Relaxed surfaces of Zn3Mg7As10Cs10 (P-4m2)

Miller indices refer to the conventional cell with roughly a = 4.5 Å, c = 42.9 Å. A slab's termination, or an adsorbate's site, needn't be the most stable one. Unless it was free, the lattice is the bulk crystal's, which may come from another functional.

A (001) slab (10 As, 10 Cs, 7 Mg and 3 Zn atoms), relaxed in r2SCAN+rVV10:
30
Lattice="4.5298 0 0 0 4.5298 0 0 0 56.7655" pbc="T T F"
Cs 0 2.265 8.155
As 2.265 0 9.785
Zn 0 0 11.196
Mg 2.265 2.265 11.199
As 0 2.265 12.618
Cs 2.265 0 14.221
Cs 0 2.265 16.673
As 2.265 0 18.32
Mg 0 0 19.794
Mg 2.265 2.265 19.794
As 0 2.265 21.269
Cs 2.265 0 22.916
Cs 0 2.265 25.362
As 2.265 0 26.964
Zn 0 0 28.383
Mg 2.265 2.265 28.383
As 0 2.265 29.801
Cs 2.265 0 31.403
Cs 0 2.265 33.85
As 2.265 0 35.497
Mg 0 0 36.971
Mg 2.265 2.265 36.971
As 0 2.265 38.445
Cs 2.265 0 40.092
Cs 0 2.265 42.545
As 2.265 0 44.147
Zn 0 0 45.57
Mg 2.265 2.265 45.567
As 0 2.265 46.98
Cs 2.265 0 48.611

A (001) slab (20 As, 20 Cs, 14 Mg and 6 Zn atoms), relaxed in r2SCAN+rVV10 with the first 32 atoms held:
60
Lattice="4.5298 0 0 0 4.5298 0 0 0 99.6223" pbc="T T F"
Zn 0 0 28.383
Mg 2.265 2.265 28.383
As 0 2.265 29.799
Cs 2.265 0 31.401
Cs 0 2.265 33.851
As 2.265 0 35.5
Mg 0 0 36.969
Mg 2.265 2.265 36.969
As 0 2.265 38.437
Cs 2.265 0 40.086
Cs 0 2.265 42.541
As 2.265 0 44.144
Zn 0 0 45.56
Mg 2.265 2.265 45.56
As 0 2.265 46.977
Cs 2.265 0 48.575
Cs 0 2.265 51.047
As 2.265 0 52.645
Zn 0 0 54.062
Mg 2.265 2.265 54.062
As 0 2.265 55.478
Cs 2.265 0 57.082
Cs 0 2.265 59.536
As 2.265 0 61.185
Mg 0 0 62.654
Mg 2.265 2.265 62.654
As 0 2.265 64.123
Cs 2.265 0 65.771
Cs 0 2.265 68.221
As 2.265 0 69.823
Zn 0 0 71.24
Mg 2.265 2.265 71.24
Cs 0 2.265 8.155
As 2.265 0 9.785
Zn 0 0 11.196
Mg 2.265 2.265 11.199
As 0 2.265 12.618
Cs 2.265 0 14.221
Cs 0 2.265 16.673
As 2.265 0 18.32
Mg 0 0 19.794
Mg 2.265 2.265 19.794
As 0 2.265 21.269
Cs 2.265 0 22.916
Cs 0 2.265 25.362
As 2.265 0 26.964
As 0 2.265 72.658
Cs 2.265 0 74.26
Cs 0 2.265 76.707
As 2.265 0 78.354
Mg 0 0 79.828
Mg 2.265 2.265 79.828
As 0 2.265 81.302
Cs 2.265 0 82.949
Cs 0 2.265 85.402
As 2.265 0 87.004
Zn 0 0 88.427
Mg 2.265 2.265 88.423
As 0 2.265 89.837
Cs 2.265 0 91.467
